Relaxed point defects in Mg2CdZn2Te5 (I-4m2)

Each is one defect in a periodic cell, named by the atoms that it adds and removes. Nearby atoms may have rearranged, and its site needn't be the most stable one. Unless it was free, the lattice is the bulk crystal's, which may come from another functional.

P in place of one Te atom (Cd5Mg10PTe24Zn10, charge +1), relaxed in r2SCAN+rVV10:
50
Lattice="8.8912 4.4456 0 4.4456 -8.8912 0 2.2228 2.2228 -15.9224" pbc="T T T"
Cd 6.824 -2.415 -15.898
Cd 6.716 2.225 -15.808
Cd 14.994 -2.218 -15.475
P 7.52 -4.669 -14.963
Te 6.641 -0.118 -14.259
Te 11.012 -0.023 -14.263
Te 11.375 -4.419 -14.162
Te 11.12 4.353 -14.129
Zn 8.973 -4.56 -13.102
Zn 4.478 0.006 -12.761
Zn 8.807 -0.081 -12.747
Zn 8.99 4.361 -12.59
Zn 12.782 -0.024 -12.408
Te 8.857 -2.392 -11.429
Te 4.456 2.253 -11.383
Te 4.467 -2.23 -11.274
Te 13.359 -2.239 -11.21
Te 8.879 2.112 -11.221
Mg 11.023 -2.322 -9.651
Mg 6.75 -6.614 -9.632
Mg 6.728 -2.283 -9.647
Mg 6.615 2.209 -9.624
Mg 11.122 2.195 -9.594
Te 11.112 -0.063 -8.008
Te 2.2 0.019 -8.02
Te 6.608 -0.038 -8.001
Te 11.108 -4.489 -7.922
Te 6.698 -4.446 -7.933
Mg 8.86 0.036 -6.402
Mg 4.442 -4.477 -6.34
Mg 8.893 -4.453 -6.252
Mg 4.381 0.043 -6.34
Mg 8.923 4.502 -6.308
Te 4.422 -2.197 -4.689
Te 8.933 -2.152 -4.703
Te 8.871 2.24 -4.655
Te 4.482 -6.644 -4.601
Te 4.392 2.207 -4.582
Zn 2.211 -2.763 -3.466
Zn 6.707 -2.059 -3.294
Zn 11.124 -2.217 -3.186
Zn 6.635 2.231 -3.16
Zn 6.66 -6.411 -3.061
Te 6.702 -4.154 -1.772
Te 11.096 -4.437 -1.747
Te 6.601 0.045 -1.733
Te 11.152 -0.085 -1.604
Te 1.99 0.751 -1.015
Cd 8.873 -4.511 -0.04
Cd 8.816 0.012 -0.036

P in place of one Te atom (Cd5Mg10PTe24Zn10, charge +3), relaxed in r2SCAN+rVV10:
50
Lattice="8.8912 4.4456 0 4.4456 -8.8912 0 2.2228 2.2228 -15.9224" pbc="T T T"
Cd 6.733 -2.441 -15.918
Cd 11.116 -2.258 -15.893
Cd 15.086 -2.241 -15.672
Cd 6.838 2.174 -15.733
P 7.636 -4.661 -14.995
Te 6.643 -0.18 -14.244
Te 11.016 0.016 -14.239
Te 11.145 4.426 -14.116
Te 6.955 4.454 -14.143
Zn 8.993 -4.546 -13.055
Zn 8.805 -0.044 -12.728
Zn 4.495 0.05 -12.741
Zn 9.031 4.404 -12.569
Zn 12.815 0.004 -12.402
Te 8.858 -2.375 -11.445
Te 4.478 2.287 -11.375
Te 4.471 -2.191 -11.286
Te 13.353 -2.217 -11.212
Te 8.889 2.142 -11.239
Mg 6.746 -6.585 -9.628
Mg 11.021 -2.313 -9.633
Mg 6.733 -2.243 -9.633
Mg 6.649 2.24 -9.604
Mg 11.129 2.21 -9.579
Te 11.093 -0.053 -8.005
Te 2.186 0.044 -8.038
Te 6.601 -0.011 -8.004
Te 11.082 -4.474 -7.912
Te 6.67 -4.419 -7.945
Mg 4.364 0.001 -6.371
Mg 8.84 0.003 -6.398
Mg 4.422 -4.487 -6.343
Mg 8.865 -4.499 -6.27
Mg 8.912 4.462 -6.337
Te 4.417 -2.217 -4.666
Te 8.883 -2.213 -4.677
Te 4.439 -6.681 -4.607
Te 4.334 2.156 -4.582
Te 8.848 2.21 -4.649
Zn 2.196 -2.783 -3.483
Zn 6.661 -2.075 -3.256
Zn 11.084 -2.245 -3.222
Zn 6.592 2.199 -3.231
Zn 6.6 -6.411 -3.119
Te 11.042 -4.478 -1.775
Te 6.707 -4.196 -1.717
Te 6.625 0.039 -1.72
Te 11.129 -0.133 -1.622
Te 2.104 0.782 -0.979
Cd 8.829 0.072 -0.01

P in place of one Te atom (Cd5Mg10PTe24Zn10, charge +2, atomic moments summing to 0.6 μB), relaxed in r2SCAN+rVV10:
50
Lattice="8.8912 4.4456 0 4.4456 -8.8912 0 2.2228 2.2228 -15.9224" pbc="T T T"
Cd 11.119 -2.26 -15.91
Cd 6.819 2.152 -15.733
Cd 15.076 -2.249 -15.639
P 7.644 -4.646 -14.995
Te 11.01 0.016 -14.253
Te 11.38 -4.432 -14.158
Te 6.636 -0.178 -14.228
Te 11.126 4.418 -14.11
Zn 9.002 -4.586 -13.033
Zn 8.813 -0.083 -12.724
Zn 4.479 0.024 -12.728
Zn 8.991 4.374 -12.57
Zn 12.773 -0.012 -12.387
Te 8.858 -2.399 -11.428
Te 4.464 2.253 -11.35
Te 4.461 -2.217 -11.269
Te 13.347 -2.231 -11.208
Te 8.885 2.118 -11.229
Mg 6.729 -6.602 -9.621
Mg 6.726 -2.264 -9.637
Mg 11.019 -2.314 -9.637
Mg 6.641 2.222 -9.604
Mg 11.117 2.198 -9.585
Te 11.098 -0.057 -8.001
Te 2.196 0.026 -8.026
Te 6.614 -0.028 -7.998
Te 11.096 -4.48 -7.918
Te 6.684 -4.432 -7.939
Mg 4.432 -4.471 -6.35
Mg 4.38 0.022 -6.361
Mg 8.854 0.021 -6.39
Mg 8.878 -4.473 -6.266
Mg 8.917 4.481 -6.333
Te 4.432 -2.203 -4.681
Te 8.9 -2.183 -4.698
Te 8.852 2.236 -4.658
Te 4.441 -6.659 -4.621
Te 4.362 2.184 -4.593
Zn 2.207 -2.763 -3.512
Zn 6.692 -2.094 -3.264
Zn 11.09 -2.213 -3.217
Zn 6.606 2.206 -3.202
Zn 6.605 -6.389 -3.149
Te 11.06 -4.442 -1.783
Te 6.707 -4.193 -1.735
Te 6.607 0.038 -1.733
Te 11.118 -0.08 -1.631
Te 2.098 0.827 -0.977
Cd 4.525 -4.653 -0.012
Cd 8.811 0.063 -0.014

P in place of one Te atom (Cd10Mg20PTe49Zn20, charge -1), relaxed in r2SCAN+rVV10:
100
Lattice="13.3368 -4.4456 0 -4.4456 -13.3368 0 2.2228 2.2228 -15.9224" pbc="T T T"
Cd 6.665 -6.684 -15.919
Cd 11.118 -6.695 -15.912
Cd 2.221 -2.198 -15.912
Cd 6.673 -2.213 -15.92
Cd 11.148 -2.2 -15.921
Cd 11.116 -15.307 -15.721
Cd 11.117 -11.371 -15.721
Te 6.741 -13.338 -14.185
P 11.117 -13.339 -14.188
Te 2.148 -8.891 -14.184
Te 6.659 -8.902 -14.197
Te 11.114 -8.931 -14.236
Te 11.129 -4.451 -14.211
Te 2.216 -4.442 -14.213
Te 6.669 -4.448 -14.213
Te 2.23 0.039 -14.239
Te 6.68 0.008 -14.207
Zn 9.168 -13.335 -12.931
Zn -0.274 -8.895 -12.922
Zn 4.485 -13.328 -12.77
Zn 4.401 -8.89 -12.767
Zn 8.91 -8.899 -12.751
Zn 4.44 -4.441 -12.754
Zn 8.901 -4.439 -12.758
Zn 13.367 -4.432 -12.751
Zn 4.435 0.016 -12.757
Zn -0.02 -4.45 -12.748
Te 8.908 -15.526 -11.322
Te -0.017 -11.086 -11.318
Te 4.444 -11.11 -11.276
Te 8.906 -11.144 -11.321
Te -0.015 -6.698 -11.321
Te 4.44 -6.666 -11.276
Te 8.888 -6.662 -11.279
Te 13.338 -6.663 -11.278
Te 4.45 -2.218 -11.279
Te 8.897 -2.216 -11.278
Mg -2.225 -11.119 -9.658
Mg 2.189 -11.107 -9.656
Mg 6.701 -11.122 -9.659
Mg 11.114 -11.11 -9.657
Mg 11.152 -2.213 -9.653
Mg 2.185 -6.678 -9.649
Mg 6.667 -6.671 -9.622
Mg 11.117 -6.673 -9.625
Mg 2.221 -2.217 -9.625
Mg 6.672 -2.216 -9.622
Te 2.221 -13.323 -7.966
Te 6.666 -13.334 -7.972
Te 11.113 -13.338 -7.976
Te 2.22 -8.895 -7.966
Te 6.671 -8.904 -7.969
Te 11.115 -8.897 -7.963
Te 2.216 -4.453 -7.972
Te 6.669 -4.444 -7.958
Te 11.121 -4.436 -7.975
Te 2.222 0.006 -7.965
Mg -0.003 -13.331 -6.304
Mg 4.448 -13.341 -6.305
Mg 8.893 -13.343 -6.307
Mg -0.007 -8.898 -6.304
Mg 4.446 -8.902 -6.308
Mg 8.895 -8.89 -6.302
Mg -0.004 -4.449 -6.301
Mg 4.438 -4.437 -6.305
Mg 8.901 -4.44 -6.302
Mg 13.34 -4.439 -6.303
Te 4.444 -6.67 -4.655
Te 0.001 -2.223 -4.651
Te 8.892 -15.56 -4.636
Te -0.006 -11.117 -4.638
Te 4.449 -11.121 -4.637
Te 8.888 -11.115 -4.649
Te -0.009 -6.675 -4.638
Te 8.898 -6.663 -4.638
Te 4.439 -2.215 -4.639
Te 8.892 -2.223 -4.638
Zn 2.218 -11.119 -3.163
Zn 2.221 -6.669 -3.167
Zn 6.665 -6.665 -3.166
Zn 2.213 -2.202 -3.15
Zn 6.666 -2.221 -3.162
Zn 6.668 -15.559 -3.138
Zn -2.223 -11.122 -3.133
Zn 6.675 -11.136 -3.149
Zn 11.102 -11.133 -3.149
Zn 11.125 -6.65 -3.149
Te -2.281 -13.338 -1.67
Te 2.224 -13.339 -1.705
Te 6.728 -13.341 -1.672
Te -2.284 -8.898 -1.677
Te 2.216 -8.891 -1.712
Te 6.668 -8.891 -1.716
Te 11.115 -8.891 -1.72
Te 2.223 -4.444 -1.716
Te 6.678 -4.446 -1.707
Te 11.177 -4.442 -1.677
Cd 4.472 -13.363 -0.003
Cd -0.023 -13.31 -0.003
Cd -0.028 -8.917 0.001

P in place of one Te atom (Cd10Mg20PTe49Zn20, atomic moments summing to 0.6 μB), relaxed in r2SCAN+rVV10:
100
Lattice="13.3368 -4.4456 0 -4.4456 -13.3368 0 2.2228 2.2228 -15.9224" pbc="T T T"
Cd 6.662 -6.679 -15.917
Cd 11.107 -6.712 -15.917
Cd 2.225 -2.183 -15.918
Cd 6.675 -2.217 -15.919
Cd 11.129 -2.205 -15.913
Cd 11.11 -15.29 -15.762
Cd 11.113 -11.403 -15.767
Te 6.743 -13.345 -14.178
Te 11.1 -8.969 -14.229
Te 2.153 -8.887 -14.181
Te 6.648 -8.902 -14.199
Te 11.119 -4.469 -14.205
Te 2.219 -4.423 -14.2
Te 6.667 -4.448 -14.207
Te 6.688 0.005 -14.201
Te 2.231 0.076 -14.22
P 11.115 -13.332 -14.136
Zn 9.147 -13.354 -12.89
Zn -0.242 -8.911 -12.891
Zn 4.488 -13.331 -12.76
Zn -0.022 -4.458 -12.751
Zn 4.401 -8.887 -12.75
Zn 8.89 -8.909 -12.745
Zn 4.447 -4.437 -12.742
Zn 8.89 -4.441 -12.747
Zn 13.354 -4.436 -12.746
Zn 4.45 0.01 -12.75
Te 8.898 -15.54 -11.303
Te 8.901 -11.152 -11.313
Te -0.016 -11.096 -11.3
Te 4.438 -11.114 -11.275
Te -0.02 -6.702 -11.311
Te 4.433 -6.661 -11.272
Te 8.887 -6.671 -11.281
Te 13.335 -6.672 -11.28
Te 4.448 -2.215 -11.271
Te 8.897 -2.219 -11.277
Mg -2.231 -11.121 -9.633
Mg 2.196 -11.108 -9.638
Mg 6.684 -11.124 -9.645
Mg 11.105 -11.117 -9.633
Mg 2.188 -6.685 -9.635
Mg 6.659 -6.674 -9.615
Mg 11.11 -6.673 -9.614
Mg 2.221 -2.223 -9.612
Mg 6.674 -2.215 -9.612
Mg 11.135 -2.213 -9.633
Te 2.217 -13.325 -7.961
Te 6.663 -13.334 -7.965
Te 11.107 -13.341 -7.962
Te 2.214 -8.897 -7.957
Te 6.67 -8.905 -7.966
Te 11.112 -8.897 -7.958
Te 2.206 -4.458 -7.966
Te 6.665 -4.445 -7.957
Te 11.117 -4.438 -7.969
Te 2.219 0.001 -7.959
Mg -0.004 -13.332 -6.3
Mg 4.443 -13.338 -6.304
Mg 8.884 -13.342 -6.301
Mg -0.008 -8.898 -6.297
Mg 4.443 -8.902 -6.306
Mg 8.889 -8.888 -6.297
Mg -0.008 -4.451 -6.292
Mg 4.434 -4.44 -6.302
Mg 8.895 -4.441 -6.301
Mg 13.335 -4.438 -6.302
Te 8.888 -15.56 -4.629
Te -0.005 -11.118 -4.631
Te 4.448 -11.123 -4.633
Te 8.886 -11.115 -4.642
Te -0.009 -6.675 -4.625
Te 4.444 -6.672 -4.647
Te 8.896 -6.66 -4.629
Te -0.001 -2.215 -4.642
Te 4.437 -2.215 -4.631
Te 8.886 -2.223 -4.637
Zn 6.66 -15.555 -3.153
Zn 2.221 -11.118 -3.164
Zn 6.673 -11.13 -3.156
Zn 11.098 -11.124 -3.154
Zn 2.224 -6.672 -3.166
Zn 6.664 -6.667 -3.164
Zn 11.124 -6.649 -3.154
Zn 2.212 -2.204 -3.155
Zn 6.666 -2.222 -3.161
Zn -2.223 -11.118 -3.147
Te -2.27 -13.326 -1.667
Te 2.225 -13.339 -1.704
Te 6.713 -13.344 -1.673
Te -2.274 -8.896 -1.678
Te 2.216 -8.894 -1.706
Te 6.661 -8.897 -1.71
Te 11.112 -8.885 -1.706
Te 2.227 -4.441 -1.711
Te 6.677 -4.448 -1.705
Te 11.159 -4.429 -1.672
Cd 4.459 -13.36 0.001
Cd -0.009 -13.32 -0.001
Cd -0.019 -8.903 0.001
